Relaxed point defects in FeSn (P6/mmm)

Each is one defect in a periodic cell, named by the atoms that it adds and removes. Nearby atoms may have rearranged, and its site needn't be the most stable one. Unless it was free, the lattice is the bulk crystal's, which may come from another functional.

One Fe vacancy (Fe23Sn24, net moment 54.6 μB), relaxed in r2SCAN:
47
Lattice="-2.655 4.5986 -9.0293 2.655 -4.5986 -9.0293 -5.31 -9.1972 0" pbc="T T T"
Fe -6.626 -6.892 -13.538
Fe -3.983 -6.898 -13.544
Fe -1.34 -6.904 -13.55
Fe -5.31 -4.599 -13.48
Sn -2.653 -4.601 -13.548
Fe -1.328 -2.299 -13.544
Fe -2.655 0 -13.535
Sn -0.002 0.003 -13.54
Sn -2.643 -10.729 -11.298
Sn -2.667 -7.665 -11.298
Sn -0.005 -6.124 -11.286
Sn 0.005 -3.073 -11.286
Sn -2.664 -1.541 -11.29
Sn -2.646 1.541 -11.29
Sn -5.306 -6.099 -11.208
Sn -5.314 -3.098 -11.208
Fe -1.355 -11.421 -9.029
Fe -2.655 -9.197 -9.029
Sn 0.002 -9.153 -9.029
Fe -3.955 -6.973 -9.029
Fe -1.345 -6.862 -9.029
Fe 1.34 -6.859 -9.029
Sn -7.818 -4.597 -9.029
Sn -2.802 -4.6 -9.029
Fe 0 -4.599 -9.029
Fe -1.34 -2.338 -9.029
Fe 1.345 -2.335 -9.029
Fe -3.954 -2.223 -9.029
Fe -2.655 0 -9.029
Sn -0.002 -0.044 -9.029
Fe -1.356 2.223 -9.029
Sn -5.306 -6.099 -6.851
Sn -5.314 -3.098 -6.851
Sn -2.643 -10.729 -6.76
Sn -2.667 -7.665 -6.76
Sn -0.005 -6.124 -6.772
Sn 0.005 -3.073 -6.772
Sn -2.664 -1.541 -6.769
Sn -2.646 1.541 -6.769
Fe -5.31 -4.599 -4.578
Fe -6.626 -6.892 -4.52
Fe -3.983 -6.898 -4.515
Fe -1.34 -6.904 -4.509
Sn -2.653 -4.601 -4.51
Fe -1.328 -2.299 -4.515
Fe -2.655 0 -4.523
Sn -0.002 0.003 -4.519

One Sn vacancy (Fe24Sn23, net moment 58.1 μB), relaxed in r2SCAN:
47
Lattice="-2.655 4.5986 -9.0293 2.655 -4.5986 -9.0293 -5.31 -9.1972 0" pbc="T T T"
Sn -5.306 -9.186 -18.031
Sn -2.656 -4.599 -18.037
Fe -1.329 -2.296 -18.049
Fe -2.693 -9.208 -13.564
Sn -5.399 -9.029 -13.585
Fe -3.957 -6.828 -13.589
Fe -5.237 -4.611 -13.589
Sn -2.618 -4.577 -13.581
Fe -1.31 -2.259 -13.546
Sn -5.346 -6.152 -11.368
Sn -2.637 1.544 -11.358
Sn -2.663 -10.735 -11.307
Sn -2.673 -7.663 -11.292
Sn 0.003 -6.13 -11.276
Sn -5.318 -3.082 -11.292
Sn 0.021 -3.053 -11.267
Sn -2.653 -1.531 -11.276
Fe -1.327 2.3 -9.09
Fe -3.939 -11.471 -8.952
Fe -1.376 -11.46 -9.011
Fe -2.648 -9.257 -9.011
Sn -5.299 -9.199 -9.002
Fe -3.987 -6.883 -9.045
Fe -1.327 -6.885 -9.027
Fe -5.299 -4.609 -9.045
Sn -2.646 -4.593 -8.997
Fe 0.003 -4.582 -9.006
Fe -3.972 -2.305 -9.027
Fe -1.312 -2.305 -9.006
Fe -2.653 -0.003 -9.02
Fe -2.537 -10.662 -6.765
Sn -2.659 -7.813 -6.787
Sn -5.296 -6.123 -6.79
Sn -0.036 -6.078 -6.771
Sn -5.441 -2.995 -6.787
Sn -2.627 -1.59 -6.771
Sn -2.653 1.534 -6.772
Sn 0.276 -2.906 -6.605
Sn -5.209 -9.358 -4.556
Fe -6.633 -6.895 -4.534
Fe -4.011 -6.925 -4.535
Fe -1.333 -6.9 -4.521
Fe -0.062 -4.656 -4.507
Sn -2.693 -4.62 -4.549
Fe -3.987 -2.303 -4.521
Fe -1.409 -2.324 -4.507
Fe -2.611 -0.005 -4.517
